Relaxed structures from a DFT study of interstitial O in a stack of amorphous Al2O3 between Mo(110) electrodes with 6.2 more O per nm²

They can include metastable forms and reference structures, such as a clean host or a free molecule. Learned potentials proposed many of the starting structures, and made any amorphous part.

A periodic cell (Al66Mo80O114), relaxed in r2SCAN:
260
Lattice="10.3305 0 0 -0.961 10.8722 0 -0.2995 -0.2662 28.168" pbc="T T T"
Mo 1.628 2.458 0.006
Mo 9.385 2.971 0.01
Mo 4.081 4.525 0.007
Mo 8.801 5.828 0.033
Mo 3.448 9.944 0.042
Mo 6.902 1.108 0.096
Mo 4.261 1.684 0.095
Mo 1.062 5.266 0.088
Mo 0.831 10.62 0.082
Mo 3.582 7.232 0.18
Mo -0.458 9.565 2.116
Mo 7.275 10.185 2.12
Mo 2.95 0.708 2.196
Mo 0.321 1.41 2.246
Mo 7.989 2.051 2.183
Mo 5.343 2.724 2.244
Mo 2.7 3.436 2.179
Mo 7.701 4.808 2.187
Mo 2.431 6.131 2.223
Mo -0.229 6.879 2.221
Mo 7.444 7.538 2.173
Mo 4.837 8.169 2.186
Mo 2.124 8.85 2.235
Mo 4.626 10.804 2.178
Mo 0.026 4.094 2.257
Mo 5.079 5.447 2.251
Mo 9.454 0.393 4.411
Mo 7.031 1.236 4.449
Mo 4.155 1.723 4.445
Mo 6.29 6.515 4.421
Mo 0.934 7.811 4.411
Mo 8.641 8.559 4.439
Mo 3.204 9.698 4.397
Mo 1.53 2.407 4.455
Mo 9.239 3.184 4.454
Mo 6.566 3.774 4.463
Mo 3.911 4.427 4.451
Mo 1.25 5.165 4.462
Mo 8.908 5.823 4.468
Mo 3.638 7.153 4.455
Mo 6.024 9.257 4.494
Mo 0.741 10.551 4.45
O 5.555 0.07 4.957
Mo 5.074 5.424 6.642
Mo 7.478 7.559 6.631
Mo -0.442 9.572 6.633
Mo 2.962 0.686 6.747
Mo 0.317 1.427 6.676
Mo 8.023 2.051 6.74
Mo 5.397 2.728 6.719
Mo 2.714 3.403 6.654
Mo 0.045 4.117 6.712
Mo 7.729 4.819 6.693
Mo 2.436 6.115 6.666
Mo -0.23 6.867 6.726
Mo 4.86 8.091 6.74
Mo 2.209 8.839 6.734
Mo 7.298 10.25 6.773
Mo 4.742 10.795 6.97
Mo 8.822 5.972 8.781
Mo 6.159 6.217 8.81
Mo 0.977 7.976 8.819
Mo 9.694 0.493 8.891
Mo 4.22 1.63 8.89
Mo 1.598 2.38 8.909
Mo 9.233 3.336 8.915
Mo 3.953 4.269 8.867
Mo 1.353 5.131 8.864
Mo 8.742 8.781 8.92
Mo 0.901 10.54 8.906
Mo 6.664 3.602 8.951
Mo 6.041 8.803 8.971
Mo 3.536 9.69 9.031
Mo 3.58 7.093 9.081
Mo 6.88 1.095 9.158
O -0.294 5.008 10.14
O 7.496 7.409 10.067
O 2.627 1.137 10.241
O 1.734 6.676 10.247
O 7.139 10.33 10.158
O 5.015 0.355 10.309
O -0.034 2.178 10.29
O 2.328 3.865 10.267
O 4.599 5.698 10.276
O 4.541 8.488 10.558
O 6.532 4.205 10.979
Al 0.239 6.535 11.386
O 7.29 1.474 11.517
Al 3.706 0.38 11.631
Al 2.742 3.247 11.838
Al 7.595 7.251 11.839
Al 8.167 -0.012 11.905
Al 5.29 5.15 11.859
Al -0.076 2.174 12.066
Al 7.313 3.093 12.089
O 0.445 8.207 12.11
O 4.005 2.068 12.19
O 8.927 6.206 12.156
O 9.882 0.452 12.263
O 5.923 6.787 12.324
O 8.022 8.916 12.326
Al 4.613 8.145 12.421
O 1.294 10.472 12.393
O 9.008 3.365 12.55
Al -0.396 9.796 12.485
O 3.685 9.918 12.646
O 3.675 4.6 12.651
O 0.892 5.497 12.705
O 3.071 7.31 12.735
Al 2.01 8.83 12.83
O 1.411 2.735 12.901
O 6.07 3.822 13.327
Al 9.569 4.906 13.37
Al 2.484 5.777 13.404
O 6.576 10.534 13.598
Al 4.688 2.661 13.701
Al 7.768 9.314 14.078
Al 4.778 10.447 14.096
O 5.066 8.578 14.17
O 5.615 1.351 14.319
O -0.819 9.617 14.291
O 8.15 5.356 14.417
O 1.735 8.635 14.547
Al 1.731 3.21 14.765
O 0.072 4.082 14.81
O 3.375 2.477 14.887
Al 6.772 4.33 14.929
O 2.255 5.079 15.028
O 7.417 7.936 15.06
O 7.987 3.046 15.432
O -0.184 6.947 15.428
Al 0.167 8.72 15.484
Al 8.41 6.586 15.601
O 3.696 10.473 15.589
O 5.893 5.847 15.655
Al 5.625 7.705 15.662
Al 2.838 9.015 15.872
Al 4.681 1.462 15.978
O 5.557 3.38 16.093
Al 0.806 5.577 16.106
O 0.955 2.308 16.218
Al 9.602 3.168 16.251
O 3.901 7.703 16.346
O 1.377 9.292 16.811
Al 7.109 2.628 16.919
O 6.339 9.111 17.007
O 9.221 9.125 16.999
O 6.167 1.122 17.092
O -0.439 4.714 17.155
Al 5.573 4.952 17.231
O 8.102 6.654 17.323
O 1.714 6.403 17.435
O 3.479 1.371 17.47
O 8.767 2.125 17.588
Al 1.744 1.712 17.662
Al 7.791 8.352 17.682
O 7.121 4.232 17.801
Al 3.565 6.694 17.77
O 3.862 4.816 17.908
Al 5.698 10.497 17.904
Al 0.216 9.576 18.027
O 5.427 6.636 18.107
Al 8.68 5.244 18.491
O 1.155 0.333 18.621
O 4.19 9.909 18.587
Al 4.167 0.488 18.846
O 1.679 2.984 18.923
Al 1.126 6.825 19.068
Al 2.967 4.162 19.245
O 7.567 0.321 19.295
Al 8.484 1.941 19.321
O 2.957 7.58 19.267
O 0.327 8.557 19.438
O -0.527 6.371 19.488
O 7.576 8.205 19.48
Al 6.271 6.861 19.623
O 9.26 3.788 19.702
O 7.456 5.65 19.902
O 2.177 10.346 19.895
O 5.112 1.35 19.975
O 2.044 5.481 20.028
Al 0.442 3.055 20.188
Al 3.388 9.094 20.153
O -0.353 1.429 20.323
O 7.161 2.732 20.281
Al 9.176 7.877 20.379
Al 1.503 -0.141 20.458
O 3.8 3.507 20.65
O 4.925 6.634 20.748
Al 6.484 0.391 20.79
Al 7.739 4.292 20.933
Al 5.453 2.798 21.036
Al 3.154 6.544 20.965
O 4.76 9.642 21.154
O -0.844 9.811 21.276
O 2.606 8.093 21.674
Al 9.503 0.482 21.832
O 1.996 0.809 21.819
O 1.105 3.538 21.791
O 6.107 4.379 21.858
O 6.926 10.562 21.922
O 6.038 1.522 22.207
Al 2.891 3.788 22.209
O 9.067 7.528 22.172
O 8.869 4.704 22.277
O 8.92 2.109 22.444
O 3.442 5.479 22.408
Al 5.314 5.905 22.42
Al 5.878 9.19 22.455
O 6.261 7.481 22.672
Al -0.359 3.461 22.822
Al -0.991 9.146 23.119
Al 3.005 0.878 23.208
Al 7.381 1.936 23.219
O 3.672 2.574 23.221
Al 8.919 6.134 23.275
Al 2.21 8.53 23.334
O -0.125 0.118 23.475
O 2.839 10.164 23.655
O 0.511 8.56 23.859
O 5.357 9.226 24.163
O 7.104 3.307 24.29
O 0.034 5.776 24.264
O 5.147 5.88 24.314
O 7.928 8.98 24.313
O 0.15 3.011 24.403
O 7.608 6.135 24.433
Al 6.606 7.687 24.547
O 7.399 0.85 24.599
O 2.512 7.291 24.59
Al 0.486 1.249 24.737
O 2.215 1.299 24.757
O 2.567 4.315 24.855
Al 4.131 10.262 24.942
Al 3.493 5.854 25.037
Al 6.459 4.798 25.05
Al 3.545 2.666 25.16
Al 0.688 7.257 25.193
Al 7.535 10.498 25.227
O 4.853 1.131 25.274
Al 0.824 4.448 25.342
Al 6.311 2.14 25.473
O 5.138 3.561 25.734
O 9.917 0.409 25.986
O 1.182 5.966 26.439
O 6.582 7.741 26.435
O -0.38 8.077 26.441
O 4.134 9.432 26.485
O 0.34 3.486 26.84
O 7.027 5 26.803
O 4.058 5.885 26.752
O 7.31 2.321 26.926
O 2.972 2.651 26.949
O 6.761 10.413 26.888
Mo 8.372 7.939 27.872
Mo 5.874 6.374 27.959
Mo 5.685 8.935 27.964
Mo 9.372 0.276 28.058
Mo 0.681 7.526 28.142
Mo 6.197 3.548 28.152
